Relaxed structures from a DFT study of HfCp2Me2 adsorbed on amorphous Si2N2O with 1.7 NH2, 3.4 OH and 3.4 NH per nm²

They can include metastable forms and reference structures, such as a clean host or a free molecule. Learned potentials proposed many of the starting structures, and made any amorphous part.

A slab (C12H40HfN38O18Si35), relaxed in r2SCAN+rVV10 with the first 43 atoms held:
144
Lattice="10.922 0 0 0.0679 10.7905 0 0 0 33" pbc="T T F"
H 0.708 9.594 5
H 10.115 7.177 5.79
N 0.896 10.101 5.853
H 7.609 5.787 5.981
H 4.85 7.588 6.139
H 3.106 3.447 6.18
H 0.412 4.178 6.151
H 6.426 8.573 6.28
H 3.903 5.499 6.486
H 7.761 3.693 6.649
O 9.733 1.228 6.785
H 4.053 0.94 6.923
N 7.094 8.241 6.956
Si 10.594 10.637 6.956
N 2.712 3.195 7.079
Si 4.576 6.609 7.206
Si 7.427 6.565 7.23
Si 10.137 7.73 7.165
N 9.49 9.339 7.226
N 7.232 0.273 7.261
Si 1.631 9.395 7.302
H 3.095 9.39 7.338
N 7.762 3.068 7.436
Si 1.142 3.917 7.402
H 6.286 0.528 7.525
Si 8.35 1.5 7.583
N 0.922 7.84 7.628
Si 3.59 1.934 7.909
Si 7.85 9.495 7.861
N 6.018 6.035 8.082
N 8.939 6.819 8.06
N 0.775 10.541 8.269
N 3.588 7.161 8.469
O 0.424 2.97 8.571
N 1.164 5.246 8.554
Si 1.85 6.815 8.665
O 4.874 2.335 8.835
O 2.588 1.441 9.069
Si 8.107 3.356 9.133
N 8.503 1.684 9.304
N 9.365 4.446 9.44
Si 9.002 6.091 9.548
Si 0.161 4.258 9.594
Si 1.456 0.441 9.608
N 7.653 9.66 9.616
Si 6.159 5.466 9.727
N 6.686 3.829 9.954
Si 3.833 7.182 10.188
Si 7.766 0.539 10.259
Si 5.567 2.566 10.29
O 10.332 6.608 10.298
N 2.102 7.258 10.347
O 2.444 10.036 10.276
N 7.521 6.308 10.38
O 4.797 5.897 10.499
N 0.426 1.043 10.88
N 6.266 1.112 10.974
O 4.389 8.384 11.137
Si 1.8 8.78 11.071
N 0.129 9.107 11.079
O 4.595 3.369 11.293
N 0.419 4.022 11.321
Si 7.956 9.216 11.332
N 8.799 10.732 11.542
Si 10.415 7.641 11.56
Si 10.467 10.617 11.684
Si 0.828 2.417 11.863
Si 7.99 6.405 12.022
N 8.813 7.91 11.979
N 2.448 2.227 12.317
N 6.635 9.351 12.437
Si 5.924 0.201 12.472
Si 3.672 3.376 12.592
Si 10.741 5.073 12.706
N 0.359 6.742 12.708
N 2.308 8.678 12.722
Si 3.983 8.989 12.656
N 8.976 5.152 12.758
N 4.308 10.695 12.774
O 3.158 4.821 13.091
O 10.886 2.155 13.252
N 6.842 6.438 13.263
O 10.745 10.478 13.309
Si 3.24 1.144 13.429
O 6.598 1.051 13.705
Si 6.443 8.089 13.694
Si 1.375 7.669 13.782
N 4.362 2.442 13.88
N 4.772 8.202 13.937
O 6.76 3.776 14.013
Si 7.724 5.087 14.002
Si 0.327 0.897 14.235
N 0.589 4.575 14.158
H 4.239 7.438 14.348
Si 6 2.386 14.431
N 2.006 0.742 14.543
H 0.326 3.677 14.533
Si 2.234 5.006 14.456
H 10.817 9.12 14.521
N 2.353 6.669 14.785
O 0.504 8.475 14.907
O 7.33 8.446 15.026
H 7.863 7.699 15.341
H 2.243 0.196 15.365
H 3.347 3.362 15.405
N 8.375 5.458 15.53
H 9.384 5.5 15.607
H 9.53 0.918 15.656
O 10.491 0.981 15.662
O 2.8 4.114 15.691
H 2.217 6.893 15.768
H 3.166 9.094 15.828
N 6.229 2.195 16.105
H 5.502 6.727 16.149
H 7.956 5.124 16.385
H 5.748 9.455 16.372
H 5.894 1.346 16.542
H 6.061 2.982 16.716
C 3.555 9.562 16.719
C 4.924 9.747 17.008
C 5.512 6.546 17.213
H 3.905 5.034 17.468
H 1.386 7.548 17.465
C 2.797 10.045 17.818
C 4.673 5.648 17.913
H 7.126 7.911 17.927
H 1.72 10.032 17.895
C 6.369 7.176 18.155
H 1.903 6.067 18.287
C 2.007 7.154 18.274
C 5.016 10.31 18.305
Hf 4.061 8.008 18.603
C 3.701 10.513 18.792
H 5.929 10.543 18.833
H 1.526 7.525 19.196
C 4.991 5.743 19.285
C 6.043 6.677 19.434
H 3.374 0.138 19.752
H 4.498 5.215 20.087
H 6.495 6.977 20.366
C 3.889 8.332 20.82
H 2.993 8.911 21.065
H 4.74 8.878 21.244
H 3.824 7.381 21.359

A slab (C12H40HfN38O18Si35), relaxed in r2SCAN+rVV10 with the first 43 atoms held:
144
Lattice="10.922 0 0 0.0679 10.7905 0 0 0 33" pbc="T T F"
H 0.708 9.594 5
H 10.115 7.177 5.79
N 0.896 10.101 5.853
H 7.609 5.787 5.981
H 4.85 7.588 6.139
H 3.106 3.447 6.18
H 0.412 4.178 6.151
H 6.426 8.573 6.28
H 3.903 5.499 6.486
H 7.761 3.693 6.649
O 9.733 1.228 6.785
H 4.053 0.94 6.923
N 7.094 8.241 6.956
Si 10.594 10.637 6.956
N 2.712 3.195 7.079
Si 4.576 6.609 7.206
Si 7.427 6.565 7.23
Si 10.137 7.73 7.165
N 9.49 9.339 7.226
N 7.232 0.273 7.261
Si 1.631 9.395 7.302
H 3.095 9.39 7.338
N 7.762 3.068 7.436
Si 1.142 3.917 7.402
H 6.286 0.528 7.525
Si 8.35 1.5 7.583
N 0.922 7.84 7.628
Si 3.59 1.934 7.909
Si 7.85 9.495 7.861
N 6.018 6.035 8.082
N 8.939 6.819 8.06
N 0.775 10.541 8.269
N 3.588 7.161 8.469
O 0.424 2.97 8.571
N 1.164 5.246 8.554
Si 1.85 6.815 8.665
O 4.874 2.335 8.835
O 2.588 1.441 9.069
Si 8.107 3.356 9.133
N 8.503 1.684 9.304
N 9.365 4.446 9.44
Si 9.002 6.091 9.548
Si 0.161 4.258 9.594
Si 1.456 0.442 9.608
N 7.659 9.66 9.611
Si 6.164 5.469 9.732
N 6.687 3.83 9.953
Si 3.832 7.178 10.184
Si 7.771 0.538 10.26
Si 5.568 2.568 10.287
O 10.335 6.61 10.292
N 2.101 7.256 10.346
O 2.445 10.035 10.27
N 7.525 6.306 10.4
O 4.798 5.896 10.501
N 0.429 1.041 10.885
N 6.269 1.114 10.971
O 4.387 8.386 11.121
Si 1.802 8.78 11.066
N 0.132 9.109 11.084
O 4.595 3.365 11.291
N 0.426 4.021 11.318
Si 7.964 9.207 11.315
N 8.8 10.726 11.542
Si 10.424 7.637 11.559
Si 10.469 10.617 11.692
Si 0.832 2.419 11.865
Si 8.009 6.404 12.048
N 8.824 7.912 11.98
N 2.451 2.221 12.32
Si 5.919 0.186 12.449
N 6.629 9.339 12.398
Si 3.681 3.366 12.595
Si 3.983 8.976 12.642
Si 10.754 5.065 12.713
N 0.369 6.737 12.704
N 2.311 8.676 12.714
N 8.992 5.144 12.765
N 4.31 10.68 12.763
O 3.186 4.816 13.099
O 10.889 2.156 13.251
N 6.897 6.452 13.328
O 10.731 10.484 13.323
Si 3.242 1.128 13.419
O 6.598 0.999 13.715
Si 6.449 8.098 13.68
Si 1.386 7.665 13.777
N 4.372 2.416 13.871
O 6.76 3.742 13.947
N 4.774 8.167 13.905
Si 7.75 5.041 14.02
N 0.63 4.561 14.143
Si 0.334 0.907 14.238
H 4.236 7.404 14.314
Si 6.011 2.365 14.409
N 2.015 0.707 14.533
Si 2.258 5.004 14.461
H 10.827 9.115 14.513
H 0.281 3.759 14.641
N 2.373 6.674 14.775
O 0.516 8.473 14.902
O 7.339 8.582 14.976
H 7.531 9.526 14.975
H 2.244 0.111 15.322
H 3.352 3.365 15.442
N 8.421 5.112 15.564
O 10.518 1.02 15.673
H 9.579 1.228 15.686
O 2.839 4.144 15.712
H 9.121 5.815 15.755
H 2.25 6.907 15.758
H 4.778 9.138 15.979
N 6.256 2.19 16.086
H 4.875 6.034 16.066
H 7.861 4.931 16.383
H 5.88 1.367 16.54
H 2.166 9.15 16.622
H 6.118 2.994 16.683
C 4.362 9.441 16.929
H 6.819 7.609 17.038
C 5.226 6.061 17.088
C 2.985 9.457 17.26
H 1.973 5.918 17.551
C 6.247 6.892 17.608
H 3.926 4.541 18.061
C 4.724 5.261 18.148
C 5.086 9.867 18.076
H 1.237 7.37 18.248
H 6.161 9.949 18.153
C 2.086 6.686 18.321
Hf 4.084 7.656 18.647
C 2.862 9.888 18.6
C 6.356 6.628 18.991
C 4.154 10.152 19.1
H 1.939 9.966 19.155
C 5.422 5.615 19.322
H 1.978 6.141 19.272
H 7.029 7.117 19.68
H 4.391 10.477 20.101
H 5.261 5.204 20.305
C 3.944 7.76 20.886
H 3.136 8.427 21.201
H 3.74 6.773 21.312
H 4.862 8.123 21.362

A slab (C12H40HfN38O18Si35), relaxed in r2SCAN+rVV10 with the first 43 atoms held:
144
Lattice="10.922 0 0 0.0679 10.7905 0 0 0 33" pbc="T T F"
H 0.708 9.594 5
H 10.115 7.177 5.79
N 0.896 10.101 5.853
H 7.609 5.787 5.981
H 4.85 7.588 6.139
H 3.106 3.447 6.18
H 0.412 4.178 6.151
H 6.426 8.573 6.28
H 3.903 5.499 6.486
H 7.761 3.693 6.649
O 9.733 1.228 6.785
H 4.053 0.94 6.923
N 7.094 8.241 6.956
Si 10.594 10.637 6.956
N 2.712 3.195 7.079
Si 4.576 6.609 7.206
Si 7.427 6.565 7.23
Si 10.137 7.73 7.165
N 9.49 9.339 7.226
N 7.232 0.273 7.261
Si 1.631 9.395 7.302
H 3.095 9.39 7.338
N 7.762 3.068 7.436
Si 1.142 3.917 7.402
H 6.286 0.528 7.525
Si 8.35 1.5 7.583
N 0.922 7.84 7.628
Si 3.59 1.934 7.909
Si 7.85 9.495 7.861
N 6.018 6.035 8.082
N 8.939 6.819 8.06
N 0.775 10.541 8.269
N 3.588 7.161 8.469
O 0.424 2.97 8.571
N 1.164 5.246 8.554
Si 1.85 6.815 8.665
O 4.874 2.335 8.835
O 2.588 1.441 9.069
Si 8.107 3.356 9.133
N 8.503 1.684 9.304
N 9.365 4.446 9.44
Si 9.002 6.091 9.548
Si 0.161 4.258 9.594
Si 1.456 0.441 9.608
N 7.653 9.659 9.616
Si 6.16 5.465 9.727
N 6.687 3.828 9.954
Si 3.834 7.181 10.188
Si 7.766 0.538 10.259
Si 5.568 2.564 10.289
O 10.334 6.605 10.298
N 2.102 7.257 10.348
O 2.445 10.037 10.274
N 7.522 6.307 10.382
O 4.797 5.896 10.498
N 0.426 1.042 10.88
N 6.266 1.11 10.972
O 4.387 8.384 11.135
Si 1.801 8.78 11.068
N 0.129 9.106 11.074
O 4.595 3.366 11.29
N 0.417 4.021 11.323
Si 7.955 9.215 11.332
N 8.799 10.731 11.541
Si 10.415 7.641 11.557
Si 10.466 10.614 11.681
Si 0.827 2.416 11.864
Si 7.99 6.407 12.025
N 8.814 7.91 11.976
N 2.447 2.224 12.316
N 6.636 9.349 12.438
Si 5.925 0.197 12.47
Si 3.673 3.373 12.589
Si 10.739 5.073 12.709
N 0.356 6.745 12.71
N 2.307 8.683 12.72
Si 3.985 8.985 12.655
N 8.976 5.153 12.763
N 4.31 10.692 12.773
O 3.16 4.819 13.084
O 10.887 2.149 13.256
N 6.844 6.44 13.265
O 10.745 10.469 13.306
Si 3.241 1.141 13.426
O 6.601 1.049 13.701
Si 6.445 8.09 13.703
Si 1.374 7.674 13.778
N 4.361 2.44 13.878
N 4.773 8.197 13.933
O 6.755 3.772 14.007
Si 7.715 5.086 14.003
Si 0.329 0.887 14.232
N 0.594 4.573 14.158
H 4.258 7.425 14.35
Si 5.999 2.381 14.425
Si 2.24 5.005 14.449
N 2.008 0.734 14.538
H 0.334 3.672 14.527
H 10.808 9.107 14.547
N 2.353 6.67 14.769
O 0.514 8.473 14.921
O 7.349 8.463 15.017
H 2.249 0.18 15.353
H 3.364 3.378 15.414
H 7.805 7.695 15.394
N 8.349 5.438 15.543
H 9.356 5.502 15.623
H 9.535 0.894 15.655
O 10.495 0.96 15.662
O 2.814 4.13 15.693
H 2.272 6.914 15.75
H 3.336 9.097 15.757
N 6.228 2.181 16.1
H 7.945 5.035 16.375
H 4.699 6.396 16.424
H 5.931 1.308 16.518
H 5.848 9.377 16.573
H 5.997 2.948 16.715
C 3.634 9.559 16.686
C 4.976 9.706 17.12
H 6.106 7.061 17.256
C 5.109 6.636 17.413
H 0.972 7.575 17.46
H 2.489 5.339 17.639
H 1.705 10.136 17.635
C 2.784 10.1 17.678
H 5.218 5.684 17.947
C 1.52 7.232 18.328
C 2.301 6.056 18.425
C 4.948 10.31 18.395
Hf 3.857 8.038 18.653
C 3.594 10.546 18.745
H 5.804 10.534 19.013
C 1.557 7.884 19.59
H 3.177 0.197 19.667
C 2.828 5.992 19.733
H 1.052 8.804 19.843
H 3.499 5.234 20.107
H 6.253 8.337 20.073
C 5.239 8.097 20.415
C 2.361 7.112 20.456
H 5.284 7.132 20.929
H 4.976 8.849 21.168
H 2.602 7.352 21.48

A slab (C12H40HfN38O18Si35), relaxed in r2SCAN+rVV10 with the first 43 atoms held:
144
Lattice="10.922 0 0 0.0679 10.7905 0 0 0 33" pbc="T T F"
H 0.708 9.594 5
H 10.115 7.177 5.79
N 0.896 10.101 5.853
H 7.609 5.787 5.981
H 4.85 7.588 6.139
H 3.106 3.447 6.18
H 0.412 4.178 6.151
H 6.426 8.573 6.28
H 3.903 5.499 6.486
H 7.761 3.693 6.649
O 9.733 1.228 6.785
H 4.053 0.94 6.923
N 7.094 8.241 6.956
Si 10.594 10.637 6.956
N 2.712 3.195 7.079
Si 4.576 6.609 7.206
Si 7.427 6.565 7.23
Si 10.137 7.73 7.165
N 9.49 9.339 7.226
N 7.232 0.273 7.261
Si 1.631 9.395 7.302
H 3.095 9.39 7.338
N 7.762 3.068 7.436
Si 1.142 3.917 7.402
H 6.286 0.528 7.525
Si 8.35 1.5 7.583
N 0.922 7.84 7.628
Si 3.59 1.934 7.909
Si 7.85 9.495 7.861
N 6.018 6.035 8.082
N 8.939 6.819 8.06
N 0.775 10.541 8.269
N 3.588 7.161 8.469
O 0.424 2.97 8.571
N 1.164 5.246 8.554
Si 1.85 6.815 8.665
O 4.874 2.335 8.835
O 2.588 1.441 9.069
Si 8.107 3.356 9.133
N 8.503 1.684 9.304
N 9.365 4.446 9.44
Si 9.002 6.091 9.548
Si 0.161 4.258 9.594
Si 1.457 0.441 9.608
N 7.654 9.659 9.615
Si 6.16 5.465 9.727
N 6.686 3.828 9.954
Si 3.834 7.18 10.188
Si 7.766 0.538 10.258
Si 5.568 2.564 10.289
O 10.334 6.604 10.299
N 2.102 7.256 10.348
O 2.446 10.036 10.273
N 7.522 6.307 10.381
O 4.796 5.895 10.498
N 0.427 1.042 10.882
N 6.267 1.11 10.972
O 4.388 8.382 11.136
Si 1.802 8.78 11.069
N 0.13 9.106 11.075
O 4.596 3.365 11.293
N 0.418 4.021 11.324
Si 7.956 9.215 11.33
N 8.8 10.731 11.541
Si 10.416 7.641 11.558
Si 10.467 10.614 11.682
Si 0.829 2.416 11.866
Si 7.991 6.406 12.023
N 8.814 7.91 11.975
N 2.449 2.225 12.32
N 6.635 9.349 12.434
Si 5.926 0.196 12.469
Si 3.676 3.373 12.593
Si 10.741 5.074 12.709
N 0.357 6.746 12.712
N 2.309 8.683 12.72
Si 3.987 8.985 12.656
N 8.977 5.154 12.762
N 4.311 10.693 12.773
O 3.163 4.819 13.089
O 10.89 2.15 13.258
N 6.841 6.437 13.259
O 10.745 10.47 13.306
Si 3.244 1.141 13.429
O 6.602 1.047 13.7
Si 6.449 8.088 13.698
Si 1.376 7.677 13.78
N 4.363 2.439 13.882
N 4.777 8.201 13.936
O 6.757 3.771 14.003
Si 7.715 5.087 14
Si 0.33 0.886 14.233
N 0.596 4.575 14.159
Si 6.003 2.38 14.426
H 4.262 7.428 14.353
N 2.009 0.73 14.54
H 0.338 3.671 14.525
Si 2.241 5.007 14.453
H 10.807 9.107 14.552
N 2.355 6.673 14.772
O 0.517 8.476 14.923
O 7.369 8.457 15.002
H 2.248 0.171 15.351
H 3.366 3.383 15.423
H 7.832 7.686 15.367
N 8.354 5.449 15.537
H 9.362 5.483 15.62
H 9.537 0.897 15.657
O 10.497 0.961 15.663
O 2.812 4.134 15.698
H 2.273 6.92 15.752
H 3.441 9.161 15.787
N 6.239 2.182 16.099
H 7.931 5.081 16.376
H 4.724 6.388 16.378
H 5.946 1.312 16.524
H 5.973 9.385 16.557
H 6.026 2.953 16.715
C 3.764 9.604 16.717
H 6.174 7.038 17.149
C 5.117 9.717 17.128
C 5.179 6.625 17.346
H 2.534 5.389 17.636
H 1.069 7.664 17.556
C 2.944 10.138 17.737
H 1.865 10.193 17.72
H 5.298 5.674 17.88
C 2.394 6.096 18.441
C 1.64 7.292 18.396
C 5.125 10.296 18.415
Hf 4.005 8.037 18.649
C 3.783 10.546 18.797
H 5.997 10.492 19.019
H 3.391 0.184 19.735
C 2.968 5.993 19.726
C 1.742 7.918 19.668
H 6.462 8.246 19.974
H 1.27 8.845 19.958
H 3.636 5.212 20.058
C 5.459 8.018 20.353
C 2.559 7.109 20.488
H 5.504 7.036 20.834
H 5.247 8.751 21.14
H 2.848 7.322 21.505

A slab (C12H40HfN38O18Si35), relaxed in r2SCAN+rVV10 with the first 43 atoms held:
144
Lattice="10.922 0 0 0.0679 10.7905 0 0 0 33" pbc="T T F"
H 0.708 9.594 5
H 10.115 7.177 5.79
N 0.896 10.101 5.853
H 7.609 5.787 5.981
H 4.85 7.588 6.139
H 3.106 3.447 6.18
H 0.412 4.178 6.151
H 6.426 8.573 6.28
H 3.903 5.499 6.486
H 7.761 3.693 6.649
O 9.733 1.228 6.785
H 4.053 0.94 6.923
N 7.094 8.241 6.956
Si 10.594 10.637 6.956
N 2.712 3.195 7.079
Si 4.576 6.609 7.206
Si 7.427 6.565 7.23
Si 10.137 7.73 7.165
N 9.49 9.339 7.226
N 7.232 0.273 7.261
Si 1.631 9.395 7.302
H 3.095 9.39 7.338
N 7.762 3.068 7.436
Si 1.142 3.917 7.402
H 6.286 0.528 7.525
Si 8.35 1.5 7.583
N 0.922 7.84 7.628
Si 3.59 1.934 7.909
Si 7.85 9.495 7.861
N 6.018 6.035 8.082
N 8.939 6.819 8.06
N 0.775 10.541 8.269
N 3.588 7.161 8.469
O 0.424 2.97 8.571
N 1.164 5.246 8.554
Si 1.85 6.815 8.665
O 4.874 2.335 8.835
O 2.588 1.441 9.069
Si 8.107 3.356 9.133
N 8.503 1.684 9.304
N 9.365 4.446 9.44
Si 9.002 6.091 9.548
Si 0.161 4.258 9.594
Si 1.453 0.445 9.607
N 7.653 9.663 9.621
Si 6.165 5.473 9.734
N 6.687 3.832 9.954
Si 3.836 7.189 10.181
Si 7.766 0.542 10.266
Si 5.566 2.57 10.292
O 10.339 6.62 10.278
N 2.103 7.267 10.343
O 2.447 10.045 10.272
N 7.524 6.322 10.393
O 4.803 5.911 10.506
N 0.423 1.042 10.885
N 6.271 1.116 10.996
O 4.394 8.407 11.107
Si 1.801 8.79 11.063
N 0.132 9.121 11.088
O 4.58 3.38 11.273
N 0.447 4.02 11.309
Si 7.962 9.212 11.333
Si 10.433 7.642 11.546
N 8.793 10.734 11.552
Si 10.463 10.624 11.702
Si 0.84 2.416 11.858
Si 8.024 6.422 12.032
N 8.839 7.923 11.98
N 2.459 2.217 12.302
Si 5.938 0.179 12.486
N 6.656 9.323 12.467
Si 3.674 3.376 12.583
Si 3.98 8.979 12.631
N 9.019 5.147 12.68
Si 10.771 5.072 12.682
N 0.382 6.739 12.685
N 2.307 8.687 12.71
N 4.325 10.675 12.774
O 3.171 4.819 13.099
O 10.911 2.163 13.252
N 6.945 6.432 13.339
O 10.709 10.5 13.34
Si 3.252 1.131 13.405
O 6.724 3.734 13.669
Si 6.406 8.036 13.712
O 6.596 1.004 13.755
Si 1.378 7.671 13.767
N 4.369 2.425 13.855
Si 7.781 4.953 13.914
N 4.738 8.123 13.875
N 0.607 4.575 14.141
Si 0.342 0.917 14.251
Si 6.019 2.424 14.333
H 4.183 7.372 14.28
N 2.029 0.701 14.511
H 0.306 3.702 14.544
Si 2.245 5.003 14.462
H 10.863 9.164 14.452
N 2.344 6.674 14.779
O 0.489 8.482 14.872
H 7.748 9.288 14.973
O 7.186 8.513 15.109
H 2.242 0.075 15.281
N 8.467 4.785 15.437
H 3.326 3.364 15.461
H 9.401 5.112 15.628
O 10.587 1.069 15.699
O 2.804 4.139 15.716
H 2.201 6.907 15.756
H 7.636 0.115 15.889
H 9.69 0.747 15.881
H 5.053 0.042 16.025
N 6.332 2.513 16.008
H 8.159 4.034 16.038
H 5.013 6.779 15.954
H 6.57 5.996 16.222
H 9.072 9.853 16.348
H 3.815 8.556 16.352
H 5.874 3.251 16.529
H 6.384 1.671 16.558
C 5.821 6.648 16.673
C 8.152 10.331 16.711
C 5.003 10.313 16.964
H 9.595 7.162 17.108
C 4.31 9.103 17.137
H 8.379 0.255 17.486
H 5.38 6.099 17.516
Hf 6.771 8.593 17.52
C 8.97 7.393 17.959
H 7.66 5.612 18.136
C 5.558 10.683 18.22
H 6.082 0.768 18.438
C 7.948 6.584 18.498
C 4.444 8.705 18.488
H 9.716 9.397 18.568
C 9.028 8.582 18.723
H 4.039 7.807 18.927
C 5.192 9.697 19.158
C 7.335 7.291 19.555
C 8.015 8.532 19.697
H 6.513 6.939 20.161
H 5.451 9.695 20.204
H 7.812 9.293 20.433
